Relaxed structures from a DFT study of gaseous Ir(SiH3)(CO)3; name: tricarbonyl(silyl)iridium

They can include metastable forms and fragments. An ion may have rearranged or come apart. Learned potentials proposed many of the starting structures.

The neutral form of Ir(SiH3)(CO)3 (3 C, 3 H, 1 Ir, 3 O and 1 Si atoms, singlet), relaxed in ωB97X-D3(BJ):
11
pbc="F F F"
Ir 0.023 -0.455 0.536
Si -0.071 1.148 -1.304
H -1.255 0.899 -2.173
H 1.131 1.033 -2.178
H -0.149 2.57 -0.873
C 0.096 -1.716 -0.916
O 0.137 -2.419 -1.805
C -0.062 1.116 1.639
O -0.112 2.063 2.259
C 0.106 -1.743 1.983
O 0.157 -2.496 2.831

The cation of Ir(SiH3)(CO)3 (3 C, 3 H, 1 Ir, 3 O and 1 Si atoms, charge +1, doublet), relaxed in ωB97X-D3(BJ):
11
pbc="F F F"
Ir 0.717 -0.655 0.342
Si -1.448 0.237 -0.142
H -1.501 0.408 -1.607
H -2.437 -0.745 0.349
H -1.528 1.525 0.576
C 1.874 0.769 -0.36
O 2.423 1.647 -0.797
C 0.5 0.113 2.143
O 0.375 0.564 3.164
C 0.558 -1.653 -1.349
O 0.466 -2.209 -2.32

The anion of Ir(SiH3)(CO)3 (3 C, 3 H, 1 Ir, 3 O and 1 Si atoms, charge -1, doublet), relaxed in ωB97X-D3(BJ):
11
pbc="F F F"
Ir 0.333 0.88 0.301
Si -0.456 -1.202 -0.416
H -1.353 -1.914 0.554
H -1.268 -1.178 -1.679
H 0.607 -2.221 -0.712
C -0.524 1.787 -1.135
O -1.068 2.281 -2.029
C 2.147 0.332 0.135
O 3.229 -0.063 0.015
C -0.546 0.726 1.981
O -1.103 0.573 2.984
